Relaxed point defects in ZrSi3S8 (P21/c)

Each is one defect in a periodic cell, named by the atoms that it adds and removes. Nearby atoms may have rearranged, and its site needn't be the most stable one. Unless it was free, the lattice is the bulk crystal's, which may come from another functional.

F in place of one S atom (FS63Si24Zr8, charge +1), loosely relaxed in r2SCAN+rVV10:
96
Lattice="0.4443 7.4692 -6.0586 0.4443 -7.4692 -6.0586 -24.3618 0 0.045" pbc="T T T"
S -16.156 0.962 -11.147
Si -18.281 1.117 -11.06
Zr -23.556 -0.924 -10.535
S -6.887 1.034 -10.328
S -13.089 2.698 -9.78
S -0.714 -2.789 -9.704
S -0.719 0.951 -9.718
Si -10.719 -1.033 -9.502
S -12.854 -0.867 -9.536
Si -6.149 2.703 -9.222
S -4.021 2.874 -9.198
Si -17.154 -2.665 -9.109
S -19.127 1.043 -9.086
S -3.8 -1.022 -8.958
S -19.272 -2.845 -8.946
Si -12.346 1.023 -8.681
S -10.228 0.865 -8.648
S -9.985 -2.7 -8.396
S -22.252 -0.901 -8.368
S -22.231 2.811 -8.362
Si -18.879 -4.783 -8.088
Si -18.348 2.683 -7.955
S -16.24 2.895 -7.971
S -16.233 -1.246 -7.824
Zr -23.768 -2.778 -7.492
Zr -23.805 0.956 -7.492
Zr -23.774 4.685 -7.505
S -7.11 -4.768 -7.299
S -7.11 2.701 -7.298
Si -4.748 -1.03 -7.028
S -6.872 -0.861 -7.049
S -13.349 -6.4 -6.761
S -13.311 1.026 -6.756
S -0.936 -4.651 -6.688
S -0.955 -0.928 -6.684
S -0.962 2.833 -6.685
S -0.946 6.552 -6.686
S -13.066 -2.853 -6.496
Si -10.932 -2.696 -6.469
S -13.087 4.601 -6.507
Si -10.951 4.77 -6.473
S -4.242 -6.605 -6.171
Si -6.371 -6.436 -6.193
S -4.243 0.862 -6.169
Si -6.372 1.032 -6.193
S -19.445 -4.619 -6.064
S -19.299 2.515 -6.004
Si -17.156 6.58 -5.98
S -4.022 -2.71 -5.929
Si -17.143 -1.198 -5.887
F -18.744 -1.117 -5.904
S -4.02 4.762 -5.928
S -19.282 6.751 -5.932
Si -12.587 2.708 -5.653
Si -12.571 -4.748 -5.646
S -10.452 -4.6 -5.617
S -10.469 2.872 -5.611
S -10.202 -1.028 -5.361
S -10.218 6.439 -5.372
S -22.451 -6.52 -5.338
S -22.449 -2.776 -5.333
S -22.465 0.95 -5.346
S -22.462 4.673 -5.341
S -16.413 0.623 -5.033
S -16.508 4.87 -4.874
S -16.404 -2.822 -4.77
Zr -23.999 -4.646 -4.471
Zr -24.002 -0.909 -4.477
Si -18.17 1.623 -4.455
Zr -24.016 2.805 -4.482
S -7.333 1.036 -4.269
S -7.094 -2.873 -4.02
Si -4.969 -2.704 -3.998
S -7.094 4.597 -4.02
Si -4.97 4.767 -3.998
S -1.165 -2.784 -3.655
S -13.572 2.696 -3.733
S -1.176 0.948 -3.647
S -13.298 -0.866 -3.47
Si -11.164 -1.025 -3.44
S -19.726 0.919 -3.156
Si -6.593 2.704 -3.164
S -4.465 2.875 -3.14
S -4.243 -1.023 -2.9
Si -17.272 -2.714 -2.795
S -19.391 -2.903 -2.72
S -10.692 0.88 -2.586
Si -12.811 1.032 -2.619
S -17.157 2.688 -2.605
S -10.434 -2.696 -2.336
S -22.679 -0.916 -2.311
S -22.658 2.813 -2.316
S -16.573 -0.966 -1.8
Zr -24.23 0.943 -1.437
Si -5.191 -1.028 -0.97
S -7.316 -0.86 -0.99

F in place of one S atom (FS63Si24Zr8, charge -1), loosely relaxed in r2SCAN+rVV10:
96
Lattice="0.4443 7.4692 -6.0586 0.4443 -7.4692 -6.0586 -24.3618 0 0.045" pbc="T T T"
S -16.15 0.823 -11
Si -18.28 1.019 -11.025
Zr -23.502 -0.924 -10.523
S -6.844 1.043 -10.338
S -13.117 2.697 -9.773
S -0.656 -2.834 -9.727
S -0.67 0.922 -9.653
Si -10.748 -1.034 -9.475
S -12.874 -0.878 -9.512
Si -6.089 2.706 -9.229
S -3.967 2.87 -9.199
S -19.107 -3.216 -9.104
S -19.252 1.09 -9.123
S -3.742 -1.031 -8.955
Si -17.014 -2.84 -8.929
Si -12.393 1.024 -8.663
S -10.263 0.866 -8.627
S -9.99 -2.692 -8.366
S -22.169 -0.965 -8.364
S -22.177 2.854 -8.383
Si -18.56 2.864 -8.217
S -16.448 2.993 -8.124
Si -18.545 -4.98 -8.029
S -16.417 -4.668 -8.017
S -16.463 -1.066 -7.871
Zr -23.731 -2.795 -7.495
Zr -23.728 4.696 -7.511
Zr -23.614 0.939 -7.446
S -7.063 -4.785 -7.309
S -7.065 2.685 -7.31
Si -4.684 -1.039 -7.027
S -6.817 -0.869 -7.049
F -19.275 2.833 -6.77
S -13.32 -6.437 -6.734
S -0.924 -4.672 -6.687
S -0.848 -0.923 -6.668
S -13.372 1.036 -6.748
S -0.847 2.8 -6.678
S -0.917 6.55 -6.671
S -13.082 -2.865 -6.484
S -13.081 4.595 -6.481
Si -10.957 -2.709 -6.444
Si -10.957 4.746 -6.443
S -4.191 -6.613 -6.166
Si -6.313 -6.448 -6.198
S -4.188 0.86 -6.172
Si -6.311 1.023 -6.201
S -19.385 -4.763 -6.062
Si -17.455 -0.942 -5.95
S -3.965 -2.714 -5.927
S -19.552 -1.15 -5.923
S -3.969 4.748 -5.928
Si -17.115 6.409 -5.802
S -19.239 6.568 -5.752
Si -12.593 -4.764 -5.634
S -10.464 -4.606 -5.595
Si -12.608 2.689 -5.634
S -10.477 2.842 -5.599
S -22.424 -6.526 -5.32
S -22.407 -2.831 -5.34
S -10.199 -1.052 -5.333
S -22.188 0.985 -5.336
S -22.382 4.69 -5.342
S -10.211 6.409 -5.331
S -17.273 1.035 -5.247
Si -19.488 0.805 -4.945
S -16.39 -2.417 -4.786
S -16.408 4.694 -4.756
Zr -23.995 -4.675 -4.453
Zr -23.804 -0.882 -4.492
Zr -23.864 2.798 -4.481
S -7.286 1.041 -4.281
S -7.038 -2.871 -4.019
Si -4.904 -2.701 -3.997
S -7.037 4.594 -4.016
Si -4.903 4.761 -3.996
S -1.097 -2.749 -3.673
S -1.055 0.929 -3.676
S -13.575 2.663 -3.716
Si -11.161 -1.035 -3.408
S -13.284 -0.888 -3.443
Si -6.532 2.701 -3.169
S -4.409 2.864 -3.14
S -19.489 -2.732 -2.984
Si -17.362 -2.562 -2.895
S -4.189 -1.023 -2.896
S -19.713 0.671 -2.751
S -10.676 0.868 -2.565
Si -12.807 1.015 -2.6
S -10.416 -2.699 -2.297
S -22.622 -0.919 -2.263
S -22.622 2.802 -2.278
S -16.599 -0.993 -1.667
Zr -24.175 0.949 -1.446
Si -5.128 -1.04 -0.966
S -7.262 -0.871 -0.987

F in place of one S atom (FS63Si24Zr8, atomic moments summing to 0.5 μB), loosely relaxed in r2SCAN+rVV10:
96
Lattice="0.4443 7.4692 -6.0586 0.4443 -7.4692 -6.0586 -24.3618 0 0.045" pbc="T T T"
S -16.19 0.84 -11.078
Si -18.317 0.997 -11.107
Zr -23.574 -0.934 -10.542
S -6.886 1.035 -10.344
S -13.095 2.699 -9.777
S -0.752 -2.801 -9.724
S -0.765 0.93 -9.738
Si -10.719 -1.028 -9.496
S -12.846 -0.865 -9.524
S -19.242 0.984 -9.187
Si -6.145 2.701 -9.237
S -4.017 2.871 -9.213
S -3.803 -1.023 -8.975
Si -16.929 -2.676 -8.856
S -19.052 -2.857 -8.841
Si -12.349 1.032 -8.672
S -10.224 0.869 -8.646
S -9.978 -2.693 -8.387
S -22.261 -0.925 -8.377
S -22.268 2.799 -8.389
Si -18.524 2.678 -8.11
Si -18.525 -4.753 -7.98
S -16.406 2.872 -8.048
S -16.388 -4.507 -7.906
S -16.217 -0.969 -7.798
Zr 0.545 0.937 -7.568
Zr -23.786 -2.797 -7.519
Zr -23.787 4.671 -7.52
S -7.108 -4.771 -7.314
S -7.107 2.697 -7.315
S -6.869 -0.862 -7.063
Si -4.744 -1.031 -7.043
S -13.313 -6.428 -6.746
S -0.975 -4.662 -6.704
S -0.972 -0.935 -6.696
S -13.303 1.039 -6.748
S -0.981 2.807 -6.706
S -0.97 6.533 -6.696
S -13.069 -2.86 -6.495
Si -10.942 -2.7 -6.465
S -13.065 4.603 -6.493
Si -10.939 4.765 -6.465
S -19.58 2.399 -6.278
S -4.239 -6.609 -6.184
Si -6.367 -6.438 -6.208
S -4.239 0.86 -6.184
Si -6.367 1.031 -6.208
S -19.486 -4.761 -6.079
S -4.024 -2.714 -5.946
F -18.707 -1.078 -5.908
Si -17.11 -1.025 -5.859
S -4.024 4.757 -5.946
Si -17.135 6.422 -5.88
S -19.261 6.59 -5.939
Si -12.578 -4.757 -5.641
S -10.452 -4.596 -5.61
Si -12.569 2.708 -5.639
S -10.443 2.87 -5.61
S -22.498 -6.536 -5.357
S -22.484 -2.802 -5.352
S -10.198 -1.035 -5.357
S -22.507 0.93 -5.358
S -22.488 4.665 -5.35
S -10.199 6.432 -5.359
S -16.478 0.811 -5.021
S -16.387 -2.698 -4.765
Si -18.26 1.92 -4.67
S -16.418 4.761 -4.739
Zr 0.329 -4.668 -4.533
Zr -24.016 -0.935 -4.487
Zr 0.326 2.797 -4.54
S -7.33 1.035 -4.285
S -7.091 -2.875 -4.034
Si -4.966 -2.708 -4.014
S -7.092 4.595 -4.034
Si -4.967 4.763 -4.014
S -1.199 -2.8 -3.668
S -1.204 0.93 -3.672
S -13.523 2.708 -3.712
S -13.285 -0.863 -3.465
Si -11.16 -1.026 -3.433
Si -6.59 2.702 -3.178
S -4.462 2.873 -3.154
S -19.535 1.065 -3.141
S -19.471 -2.88 -2.889
S -4.246 -1.025 -2.917
Si -17.35 -2.7 -2.846
S -10.668 0.869 -2.576
Si -12.794 1.032 -2.61
S -10.42 -2.696 -2.329
S -22.703 -0.925 -2.321
S -22.713 2.796 -2.332
S -16.595 -1.05 -1.725
Zr 0.108 0.936 -1.506
Si -5.188 -1.03 -0.986
S -7.313 -0.862 -1.005

F in place of one S atom (FS63Si24Zr8, charge +1), loosely relaxed in HSE06:
96
Lattice="0.4443 7.4692 -6.0586 0.4443 -7.4692 -6.0586 -24.3618 0 0.045" pbc="T T T"
S -16.161 0.862 -11.072
Si -18.266 1.039 -11.091
Zr -23.47 -0.957 -10.574
S -6.868 1.038 -10.361
S -0.731 0.913 -9.754
S -13.064 2.687 -9.775
S -0.692 -2.801 -9.721
Si -10.7 -1.033 -9.469
S -12.815 -0.862 -9.499
Si -6.147 2.696 -9.251
S -19.224 1.043 -9.172
S -4.024 2.879 -9.228
S -3.789 -1.044 -8.956
S -19 -2.875 -8.903
Si -16.876 -2.692 -8.881
Si -12.327 1.033 -8.661
S -10.213 0.862 -8.631
S -22.281 2.813 -8.489
S -9.964 -2.686 -8.355
S -22.246 -0.986 -8.339
Si -18.49 -4.76 -8.061
Si -18.487 2.703 -8.06
S -16.385 -4.587 -8.04
S -16.382 2.88 -8.04
S -16.158 -1.034 -7.77
Zr 0.538 -2.805 -7.612
Zr -23.778 0.918 -7.528
Zr -23.782 4.663 -7.545
S -7.088 -4.776 -7.333
S -7.089 2.697 -7.331
S -6.858 -0.856 -7.063
Si -4.753 -1.031 -7.039
S -13.287 -6.42 -6.746
S -0.974 -4.701 -6.75
S -0.956 -0.911 -6.74
S -13.286 1.048 -6.746
S -0.923 2.791 -6.686
S -0.906 6.53 -6.672
S -13.037 -2.872 -6.47
S -13.038 4.597 -6.47
Si -10.923 -2.701 -6.44
Si -10.923 4.768 -6.44
S -4.243 -6.613 -6.198
Si -6.367 -6.433 -6.221
S -4.244 0.858 -6.201
Si -6.368 1.039 -6.222
S -19.449 -4.766 -6.14
S -19.448 2.691 -6.142
S -4.018 -2.692 -5.926
S -19.224 -0.858 -5.865
S -4.006 4.778 -5.925
Si -17.097 6.436 -5.852
S -19.221 6.622 -5.875
Si -17.099 -1.04 -5.849
Si -12.55 -4.767 -5.632
S -10.436 -4.596 -5.601
Si -12.55 2.702 -5.632
S -10.436 2.873 -5.602
F -23.145 -2.818 -5.455
S -22.492 -6.495 -5.361
S -22.501 0.883 -5.358
S -22.424 4.66 -5.388
S -10.186 -1.047 -5.326
S -10.186 6.421 -5.326
S -16.606 0.854 -5.01
Si -18.711 1.031 -5.03
S -16.377 -2.699 -4.742
S -16.379 4.777 -4.742
Zr 0.229 -4.734 -4.529
Zr 0.236 -0.878 -4.518
Zr -23.942 2.817 -4.526
S -7.31 1.038 -4.303
S -7.082 -2.877 -4.031
Si -4.977 -2.702 -4.008
S -7.076 4.59 -4.032
Si -4.97 4.764 -4.009
S -1.202 -2.81 -3.664
S -1.178 0.937 -3.693
S -13.509 2.687 -3.717
Si -11.145 -1.033 -3.41
S -13.26 -0.862 -3.441
Si -6.588 2.695 -3.193
S -4.463 2.876 -3.17
S -19.668 1.044 -3.11
S -4.238 -1.041 -2.896
S -19.442 -2.879 -2.841
Si -17.318 -2.695 -2.821
S -10.658 0.863 -2.572
Si -12.772 1.033 -2.603
S -22.718 -0.956 -2.42
S -10.409 -2.686 -2.297
S -22.71 2.837 -2.297
S -16.599 -1.036 -1.713
Zr -24.226 0.946 -1.461
Si -5.195 -1.033 -0.976
S -7.3 -0.861 -0.999

F in place of one S atom (FS63Si24Zr8, atomic moments summing to 0.6 μB), loosely relaxed in HSE06:
96
Lattice="0.4443 7.4692 -6.0586 0.4443 -7.4692 -6.0586 -24.3618 0 0.045" pbc="T T T"
S -16.147 0.859 -11.074
Si -18.26 1.041 -11.089
Zr -23.488 -0.942 -10.598
S -6.874 1.045 -10.362
S -0.737 0.921 -9.757
S -13.062 2.685 -9.777
S -0.71 -2.804 -9.738
Si -10.699 -1.033 -9.468
S -12.814 -0.862 -9.498
S -19.202 1.03 -9.167
Si -6.143 2.7 -9.249
S -4.029 2.882 -9.227
S -3.809 -1.037 -8.964
S -18.992 -2.878 -8.901
Si -16.877 -2.699 -8.88
Si -12.325 1.033 -8.663
S -10.211 0.863 -8.632
S -22.248 2.813 -8.477
S -9.962 -2.685 -8.353
S -22.253 -0.992 -8.331
Si -18.491 -4.767 -8.059
Si -18.486 2.696 -8.059
S -16.377 -4.59 -8.044
S -16.372 2.878 -8.042
S -16.146 -1.044 -7.767
Zr 0.5 -2.803 -7.623
Zr -23.775 4.666 -7.56
Zr -23.774 0.911 -7.529
S -7.095 -4.784 -7.334
S -7.097 2.688 -7.332
S -6.865 -0.857 -7.059
Si -4.751 -1.037 -7.041
S -13.285 -6.419 -6.748
S -0.985 -4.706 -6.75
S -0.978 -0.898 -6.742
S -13.284 1.05 -6.748
S -0.937 2.799 -6.695
S -0.93 6.532 -6.686
S -13.036 -2.872 -6.469
S -13.036 4.597 -6.469
Si -10.921 -2.701 -6.438
Si -10.921 4.768 -6.438
S -4.247 -6.616 -6.197
Si -6.362 -6.438 -6.219
S -4.248 0.854 -6.202
Si -6.363 1.033 -6.221
S -19.429 -4.76 -6.132
S -19.428 2.697 -6.137
S -4.034 -2.702 -5.932
S -19.215 -0.856 -5.865
S -4.027 4.766 -5.931
Si -17.096 6.438 -5.852
S -19.21 6.622 -5.875
Si -17.099 -1.037 -5.849
Si -12.547 -4.767 -5.633
S -10.433 -4.597 -5.603
Si -12.547 2.702 -5.633
S -10.434 2.872 -5.603
F -23.16 -2.806 -5.458
S -22.446 4.666 -5.371
S -22.493 -6.494 -5.349
S -10.185 -1.049 -5.324
S -22.495 0.884 -5.346
S -10.185 6.42 -5.323
S -16.596 0.853 -5.012
Si -18.709 1.036 -5.026
S -16.367 -2.693 -4.739
S -16.368 4.781 -4.739
Zr 0.234 -4.725 -4.505
Zr 0.238 -0.881 -4.494
Zr -23.943 2.805 -4.547
S -7.317 1.042 -4.304
S -7.09 -2.878 -4.027
Si -4.977 -2.697 -4.009
S -7.087 4.587 -4.029
Si -4.973 4.768 -4.012
S -1.212 -2.806 -3.686
S -1.183 0.942 -3.699
S -13.507 2.685 -3.719
Si -11.144 -1.033 -3.409
S -13.258 -0.862 -3.44
Si -6.585 2.697 -3.192
S -4.47 2.877 -3.17
S -19.652 1.034 -3.105
S -4.255 -1.032 -2.903
S -19.435 -2.882 -2.841
Si -17.319 -2.702 -2.821
S -10.656 0.863 -2.573
Si -12.77 1.033 -2.604
S -22.687 -0.949 -2.41
S -10.407 -2.685 -2.294
S -22.706 2.853 -2.281
S -16.587 -1.045 -1.71
Zr -24.222 0.952 -1.467
Si -5.192 -1.038 -0.978
S -7.307 -0.86 -0.995

F in place of one S atom (FS63Si24Zr8, charge -1, atomic moments summing to 1.2 μB), loosely relaxed in HSE06:
96
Lattice="0.4443 7.4692 -6.0586 0.4443 -7.4692 -6.0586 -24.3618 0 0.045" pbc="T T T"
S -16.162 0.863 -11.069
Si -18.285 1.046 -11.082
Zr -23.512 -0.932 -10.597
S -6.867 1.05 -10.373
S -0.75 0.934 -9.764
S -13.064 2.683 -9.782
S -0.736 -2.811 -9.747
Si -10.697 -1.032 -9.464
S -12.812 -0.865 -9.498
Si -6.12 2.7 -9.257
S -19.208 1.025 -9.156
S -4.012 2.876 -9.23
S -3.805 -1.033 -8.973
S -19.004 -2.874 -8.896
Si -16.895 -2.7 -8.872
Si -12.325 1.033 -8.666
S -10.212 0.865 -8.632
S -22.241 2.817 -8.459
S -22.254 -4.612 -8.332
S -9.96 -2.683 -8.349
S -22.258 -0.991 -8.329
Si -18.511 -4.767 -8.053
Si -18.51 2.695 -8.052
S -16.388 -4.587 -8.039
S -16.387 2.881 -8.036
S -16.15 -1.05 -7.754
Zr 0.502 -2.801 -7.637
Zr -23.775 0.916 -7.518
Zr -23.787 4.668 -7.544
S -7.09 -4.796 -7.345
S -7.089 2.674 -7.344
S -6.851 -0.863 -7.062
Si -4.727 -1.047 -7.045
S -13.286 -6.417 -6.753
S -0.986 -4.698 -6.752
S -13.286 1.053 -6.753
S -0.992 -0.907 -6.747
S -0.951 2.805 -6.713
S -0.957 6.529 -6.709
S -13.034 -2.87 -6.469
S -13.034 4.6 -6.469
Si -10.92 -2.702 -6.435
Si -10.92 4.767 -6.435
S -4.235 -6.62 -6.202
Si -6.342 -6.445 -6.227
S -4.234 0.848 -6.205
Si -6.342 1.023 -6.228
S -19.431 -4.748 -6.121
S -19.436 2.71 -6.127
S -4.025 -2.716 -5.942
S -19.228 -0.853 -5.862
S -4.022 4.753 -5.942
S -19.224 6.624 -5.871
Si -17.118 -1.028 -5.841
Si -17.116 6.446 -5.844
Si -12.548 -4.767 -5.637
S -10.434 -4.6 -5.603
Si -12.548 2.702 -5.637
S -10.434 2.87 -5.603
F -23.139 -2.808 -5.461
S -22.434 4.67 -5.361
S -22.462 -6.501 -5.343
S -10.182 -1.052 -5.319
S -22.459 0.882 -5.339
S -10.182 6.417 -5.319
S -16.612 0.859 -5.008
Si -18.735 1.044 -5.021
S -16.372 -2.679 -4.726
S -16.373 4.795 -4.726
Zr 0.252 -4.731 -4.511
Zr 0.237 -0.864 -4.499
Zr -23.947 2.796 -4.546
S -7.312 1.047 -4.316
S -7.072 -2.882 -4.031
Si -4.948 -2.699 -4.014
S -7.075 4.584 -4.034
Si -4.952 4.768 -4.018
S -1.215 -2.805 -3.695
S -1.203 0.942 -3.707
S -13.508 2.683 -3.724
Si -11.142 -1.032 -3.406
S -13.256 -0.865 -3.44
Si -6.567 2.698 -3.199
S -4.459 2.874 -3.175
S -19.658 1.031 -3.093
S -4.248 -1.03 -2.911
S -19.448 -2.879 -2.836
Si -17.339 -2.702 -2.813
S -10.656 0.865 -2.574
Si -12.77 1.033 -2.608
S -22.689 -0.954 -2.401
S -10.404 -2.683 -2.29
S -16.593 -1.05 -1.699
Zr -24.221 0.945 -1.462
Si -5.171 -1.047 -0.984
S -7.295 -0.864 -1
